Relaxed structures: Sr0.5Pb0.5Zr0.5Sn0.5O3/PbHfO3 on PbHfO3(001)

Each layer is strained to the substrate's lattice, and an alloy is one ordered cell. In a superlattice, the layers' middles were held while the interfaces relaxed.

Bulk Sr0.5Pb0.5Zr0.5Sn0.5O3, strained in its (001) plane, started from a⁻a⁻c⁻ tilts (Sr0.5Pb0.5Zr0.5Sn0.5O3), relaxed in r2SCAN:
{"group": "P-1", "cell": {"a": 5.814, "b": 5.814, "c": 8.142, "alpha": 90.06, "beta": 90.08, "gamma": 90.0}, "sites": [["O", "2i", 0.0098, 0.0682, 0.2518], ["O", "2i", 0.2206, 0.7235, 0.4665], ["O", "2i", 0.2219, 0.7182, 0.0326], ["O", "2i", 0.2699, 0.2267, 0.5393], ["O", "2i", 0.2742, 0.2295, 0.9601], ["O", "2i", 0.4918, 0.5656, 0.7519], ["Pb", "2i", 0.4876, 0.9883, 0.2506], ["Sn", "1b", 0, 0, 0.5], ["Sn", "1e", 0.5, 0.5, 0], ["Sr", "2i", 0.0209, 0.4957, 0.7505], ["Zr", "1a", 0, 0, 0], ["Zr", "1h", 0.5, 0.5, 0.5]]}

A superlattice of the two layers (11 Hf, 72 O, 17 Pb, 7 Sn, 7 Sr and 6 Zr atoms), relaxed in r2SCAN:
120
Lattice="5.814 0 0 0 5.814 0 -0.0255 -0.0357 49.0475" pbc="T T T"
Sn 2.905 2.921 0.017
Hf 0.011 5.756 -0.003
O 4.208 1.32 0.275
O 4.447 4.262 0.271
Pb 2.992 0.045 2.02
O 0.323 0.14 2.05
O 2.517 2.834 2.041
Pb 0.007 2.71 2.052
O 4.178 1.279 3.826
O 4.518 4.198 3.845
Hf 2.915 2.927 4.097
Hf 0.001 5.785 4.109
O 1.255 1.644 4.369
O 1.614 4.527 4.374
Pb 0.058 2.887 6.148
O 5.435 0.044 6.16
Pb 2.89 0.095 6.152
O 3.255 2.82 6.151
O 1.283 1.622 7.928
O 1.624 4.529 7.928
Hf 0 0 8.214
Hf 2.907 2.907 8.214
O 4.19 1.285 8.5
O 4.531 4.192 8.5
O 0.377 0.036 10.267
Pb 5.775 2.846 10.267
O 2.53 2.943 10.267
Pb 2.946 5.753 10.267
O 4.19 1.285 12.035
O 4.531 4.192 12.035
Hf 0 0 12.321
Hf 2.907 2.907 12.321
O 1.283 1.622 12.607
O 1.624 4.529 12.607
Pb 2.868 0.061 14.374
O 3.284 2.871 14.374
Pb 0.039 2.968 14.374
O 5.437 5.778 14.374
O 1.333 1.568 16.137
O 1.576 4.475 16.138
Hf 0 0.033 16.415
Hf 2.906 2.938 16.418
O 4.192 1.277 16.675
O 4.532 4.182 16.673
Pb 2.961 0.241 18.504
O 2.626 2.772 18.494
Pb 5.749 3.15 18.487
O 0.293 5.675 18.488
O 4.175 1.246 20.348
O 4.553 4.16 20.314
Hf 0.016 0.055 20.551
Hf 2.898 2.947 20.566
O 1.372 1.534 20.841
O 1.589 4.482 20.852
Sr 2.889 0.147 22.6
O 3.298 2.859 22.598
Pb 0.017 3.157 22.591
O 5.426 5.663 22.585
O 1.383 1.542 24.345
O 1.604 4.489 24.331
Zr 0.005 0.064 24.635
Sn 2.902 2.91 24.62
O 4.177 1.287 24.869
O 4.473 4.221 24.93
O 2.552 2.979 26.645
Pb 5.75 3.057 26.664
O 0.381 5.689 26.685
Sr 2.925 5.714 26.655
O 4.194 1.266 28.435
O 4.478 4.246 28.394
Sn -0.012 0.009 28.707
Zr 2.898 2.889 28.697
O 1.332 1.531 29.001
O 1.571 4.491 28.993
Sr 2.874 0.107 30.734
O 3.283 2.852 30.747
Pb 0.061 3.001 30.725
O 5.406 5.724 30.722
O 1.324 1.582 32.44
O 1.63 4.512 32.501
Zr -0.01 -0.014 32.765
Sn 2.897 2.893 32.765
O 4.164 1.275 33.029
O 4.471 4.205 33.09
O 0.384 0.041 34.815
Pb 5.735 2.82 34.806
O 2.514 2.937 34.785
Sr 2.92 5.676 34.796
O 4.483 4.226 36.515
O 4.193 1.263 36.564
Sn -0.014 -0.019 36.836
Zr 2.893 2.888 36.836
O 1.594 4.512 37.108
O 1.303 1.55 37.156
Sr 2.867 0.1 38.875
O 3.273 2.838 38.886
Pb 0.051 2.956 38.866
O 5.402 5.735 38.856
O 1.312 1.578 40.588
O 1.625 4.506 40.647
Sn 2.891 2.886 40.91
Zr -0.019 5.779 40.905
O 4.163 1.273 41.177
O 4.457 4.203 41.23
Pb 5.739 2.742 42.949
O 2.502 2.923 42.931
Sr 2.914 5.672 42.945
O 0.375 0.069 42.959
O 4.208 1.278 44.699
O 4.454 4.244 44.689
Zr 2.89 2.889 44.984
Sn -0.017 5.767 44.981
O 1.593 4.512 45.246
O 1.303 1.535 45.285
Sr 2.868 0.068 47.025
O 5.41 0.071 47.011
Pb 0.038 2.744 47.019
O 3.226 2.797 47.041
O 1.309 1.541 48.753
O 1.568 4.458 48.783
